Relaxed surfaces of PbLa7GaAl7O24 (P1)

Miller indices refer to the conventional cell with roughly a = 10.7 Å, b = 10.7 Å, c = 10.7 Å, alpha = 60.1°, beta = 60.1°, gamma = 60.1°. A slab's termination, or an adsorbate's site, needn't be the most stable one. Unless it was free, the lattice is the bulk crystal's, which may come from another functional.

A (10-1) slab (28 Al, 4 Ga, 28 La, 96 O and 4 Pb atoms), relaxed in r2SCAN with the first 64 atoms held:
160
Lattice="10.762 0 0 -0.041 15.2308 0 0 0 26.3174" pbc="T T F"
O 2.695 1.892 11.405
O 8.012 9.49 11.534
O 8.059 1.854 11.614
O 2.676 9.52 11.676
La 10.745 1.89 11.793
Al 2.657 3.832 11.815
Ga 8.066 3.832 11.824
La 10.725 5.69 11.792
La 5.374 5.754 11.832
Al 2.655 7.622 11.835
Al 8.001 7.646 11.826
La 0.017 9.514 11.777
La 5.359 9.485 11.828
Al 2.677 11.425 11.834
Ga 8.052 11.4 11.817
La -0.006 13.339 11.823
La 5.292 13.354 11.847
Al 2.648 15.202 11.786
Al 8.033 15.213 11.834
La 5.421 1.899 11.869
O 2.648 13.316 11.936
O 2.671 5.715 11.992
O 8.119 5.796 12.112
O 8.004 13.322 12.099
O 4.114 3.645 13.017
O 6.532 7.722 13.045
O 4.209 11.3 13.03
O 6.659 0.143 13.105
O 1.279 0.197 13.052
O 9.552 3.635 13.088
O 1.165 7.751 13.081
O 9.548 11.196 13.094
O 3.977 0.182 13.212
O 9.344 0.147 13.259
O 1.473 3.642 13.294
O 6.806 3.671 13.315
O 3.87 7.712 13.282
O 1.431 11.257 13.274
O 9.164 7.968 13.394
O 6.929 11.056 13.482
O 5.351 5.696 14.311
O 10.696 5.731 14.283
O 5.469 13.309 14.325
O 10.663 13.336 14.306
Al 0.015 0.005 14.514
Al 5.387 0.003 14.525
La 2.683 1.856 14.526
La 8.098 1.914 14.534
Al 5.365 3.807 14.51
Al 10.743 3.801 14.526
La 2.676 5.72 14.51
Al 5.364 7.619 14.523
La 2.694 9.529 14.518
Al 0.028 11.468 14.516
Pb 2.662 13.339 14.511
La 8.034 13.391 14.549
La 8.029 5.726 14.563
Al -0.016 7.612 14.563
Pb 8.333 9.685 14.56
Al 5.359 11.384 14.564
O 0.006 1.902 14.725
O 5.364 1.908 14.685
O 5.227 9.486 14.739
O 10.714 9.528 14.778
O 9.074 0.033 8.114
O 6.89 3.614 8.057
O 3.683 7.66 8.129
O 9.202 7.734 8.085
O 1.648 11.406 8.121
O 3.584 0.232 8.187
O 1.779 3.504 8.219
O 7.003 11.41 8.165
Pb 8.033 5.693 8.754
O 0.18 5.657 8.93
O 5.25 13.38 8.895
O 5.279 5.712 8.993
La 2.701 5.755 9.011
La 8.062 9.472 9.047
O -0.021 13.333 8.97
La 2.594 13.319 9.038
La 8.037 13.347 8.97
La 8.052 1.939 9.068
La 2.67 9.532 9.083
O 10.662 1.891 9.247
Pb 2.865 1.962 9.183
Al 5.559 3.879 9.211
Al 10.547 7.547 9.234
Al 5.152 7.586 9.228
O 0.018 9.539 9.239
O 5.355 9.52 9.2
Al 0.189 11.451 9.212
Al 5.539 11.457 9.223
Al 10.489 15.209 9.216
O 5.272 1.888 9.278
Al 0.224 3.769 9.259
Al 5.105 15.21 9.26
O 3.866 3.894 10.162
O 9.323 3.929 10.186
O 1.437 7.54 10.244
O 6.781 7.514 10.238
O 3.873 11.51 10.179
O 9.29 11.535 10.169
O 6.763 15.122 10.22
O 1.365 15.123 10.253
O 6.499 3.907 10.733
O 4.129 7.526 10.717
O 1.185 11.529 10.718
O 4.122 15.072 10.72
O 9.483 15.055 10.711
O 1.164 3.908 10.766
O 9.578 7.531 10.776
O 6.449 11.568 10.783
O 3.883 3.913 15.595
O 9.259 3.901 15.629
O 1.475 7.507 15.628
O 6.828 7.477 15.602
O 3.891 11.499 15.638
O 9.226 11.547 15.579
O 6.813 15.177 15.647
O 1.394 15.16 15.664
O 1.179 3.934 16.106
O 6.605 3.896 16.13
O 4.109 15.175 16.127
O 9.462 15.165 16.111
O 4.127 7.473 16.154
O 9.548 7.455 16.161
O 1.128 11.512 16.183
O 6.558 11.549 16.226
O 8.095 9.515 16.828
Al 7.865 7.564 17.043
Al 8.274 3.833 17.13
Al 2.444 7.577 17.146
Al 8.226 11.524 17.087
Al 2.411 15.2 17.135
Al 7.808 15.227 17.135
O 2.679 1.866 17.181
La 5.39 1.899 17.242
O 8.065 1.913 17.159
La 10.749 1.908 17.249
Ga 2.898 3.841 17.203
O 2.673 9.457 17.16
La 5.339 9.525 17.226
Ga 2.864 11.48 17.207
O 8.033 5.698 17.341
La 0 9.523 17.302
O 8.07 13.37 17.33
La -0.014 5.695 17.406
O 2.66 5.75 17.44
La 5.402 5.732 17.365
La 5.308 13.355 17.369
La 10.717 13.364 17.369
O 2.662 13.399 17.491
O 0.958 0.037 18.234
O 6.402 0.039 18.234
O 9.718 3.775 18.237
O 0.977 7.664 18.244
O 6.494 7.737 18.202
O 9.607 11.345 18.217
O 4.455 3.79 18.278
O 4.39 11.38 18.311

A (121) slab (28 Al, 4 Ga, 28 La, 96 O and 4 Pb atoms), relaxed in r2SCAN with the first 64 atoms held:
160
Lattice="10.7846 0 0 -0.0036 15.2309 0 0 0 26.2915" pbc="T T F"
O 10.567 1.841 11.682
O 5.605 13.306 11.747
La 2.694 1.84 11.815
O 5.189 1.872 11.821
La 8.121 1.86 11.799
Al 10.741 3.739 11.819
Al 5.388 3.771 11.802
La 2.674 5.709 11.758
O 5.63 5.701 11.76
La 8.121 5.661 11.79
Al 5.35 7.582 11.815
Al 10.78 7.588 11.816
O 5.135 9.498 11.788
O 10.619 9.494 11.799
Al 0.009 11.392 11.805
O 0.208 13.282 11.796
La 2.687 13.34 11.82
La 8.088 13.309 11.841
Al -0.004 15.205 11.814
Al 5.397 15.205 11.826
O 0.195 5.663 11.934
La 2.651 9.485 11.857
La 8.136 9.485 11.854
Al 5.396 11.437 11.869
O 1.477 0.073 12.983
O 9.261 3.916 13.003
O 3.91 3.954 12.981
O 6.832 7.718 12.996
O 3.907 11.536 12.973
O 9.322 11.496 13.041
O 6.862 0.163 13.091
O 1.415 7.726 13.089
O 4.131 7.421 13.244
O 9.511 7.497 13.246
O 1.204 11.253 13.246
O 9.513 15.014 13.203
O 4.109 15.075 13.201
O 6.619 3.608 13.293
O 6.637 11.223 13.272
O 1.039 3.407 13.389
O 2.987 1.838 14.468
La 5.388 1.819 14.498
O 8.509 1.855 14.512
Ga 2.704 3.748 14.512
Al 8.098 3.795 14.478
O 2.421 5.67 14.47
La 5.403 5.683 14.502
O 7.921 5.678 14.497
La 10.756 5.739 14.499
Al 2.686 7.561 14.504
Al 8.077 7.585 14.486
O 2.905 9.433 14.494
La 5.393 9.491 14.53
O 8.236 9.484 14.513
La 10.77 9.492 14.533
Ga 2.695 11.411 14.506
Al 8.078 11.388 14.519
Pb 5.4 13.302 14.508
O 7.975 13.279 14.494
La 10.74 13.305 14.474
Al 2.692 15.225 14.452
Al 8.124 15.166 14.5
O 2.406 13.374 14.565
Pb 10.746 2.032 14.789
O 6.362 3.775 8.05
O 1.121 3.69 8.095
O 9.769 7.567 8.056
O 1.068 11.353 8.12
O 9.782 15.146 8.095
O 4.386 15.18 8.114
O 4.414 7.742 8.162
O 6.205 11.048 8.157
Pb 0.093 5.679 8.853
O 7.886 13.283 8.94
La 10.766 1.873 9.044
O 2.69 5.739 9.038
La 5.416 5.727 9.049
O 8.193 1.829 9.07
O 2.814 1.895 9.133
La 5.388 1.89 9.063
Ga 7.892 3.8 9.138
O 7.836 5.829 9.148
La 0.022 9.511 9.063
O 2.823 9.508 9.148
O 8.382 9.495 9.055
La 0.044 13.31 9.052
O 2.66 13.302 9.109
La 5.38 13.334 9.092
Al 2.504 3.778 9.248
Al 2.9 7.602 9.248
Al 8.344 7.618 9.183
Pb 5.211 9.493 9.193
Ga 7.861 11.317 9.18
Al 2.503 11.411 9.219
Al 2.927 15.21 9.203
Al 8.312 15.164 9.17
O 6.559 7.903 10.103
O 1.267 0.042 10.153
O 6.658 0.052 10.21
O 4.167 3.894 10.185
O 9.566 3.913 10.19
O 4.186 11.44 10.156
O 9.602 11.538 10.234
O 1.283 7.687 10.27
O 6.867 3.649 10.721
O 3.907 7.462 10.71
O 9.274 7.513 10.72
O 1.516 11.303 10.712
O 9.31 15.022 10.656
O 3.94 15.11 10.678
O 1.522 3.707 10.782
O 6.895 11.289 10.77
O 1.169 0.222 15.545
O 4.245 3.875 15.611
O 9.603 3.918 15.614
O 6.598 7.643 15.584
O 1.221 7.668 15.631
O 4.207 11.422 15.639
O 9.583 11.444 15.609
O 6.695 0.151 15.654
O 6.895 3.656 16.082
O 3.951 7.432 16.085
O 9.34 7.488 16.072
O 9.328 15.055 16.145
O 1.449 11.252 16.189
O 6.877 11.276 16.178
O 3.936 15.159 16.17
O 1.451 3.686 16.257
Al 5.209 3.763 17.118
Al 0.241 7.585 17.131
Al 5.632 7.563 17.097
Al 5.203 11.399 17.12
Al 10.577 11.391 17.112
Al 0.203 15.173 17.071
Al 5.628 15.18 17.106
O 10.637 1.866 17.2
Al 10.551 3.833 17.169
O 5.519 5.643 17.217
O 5.311 9.427 17.213
O 10.681 9.437 17.245
O 0.13 13.278 17.164
La 2.76 1.836 17.304
La 8.08 1.819 17.299
O 5.341 1.871 17.254
O 0.065 5.695 17.275
La 2.692 5.651 17.301
La 8.079 5.663 17.263
La 2.751 9.457 17.276
La 8.133 9.463 17.281
La 2.725 13.253 17.26
O 5.48 13.282 17.285
La 8.057 13.261 17.273
O 3.751 3.803 18.21
O 9.097 3.811 18.227
O 1.716 7.596 18.212
O 7.092 7.589 18.186
O 3.747 11.397 18.215
O 9.14 11.425 18.21
O 1.657 15.22 18.153
O 7.07 15.21 18.232
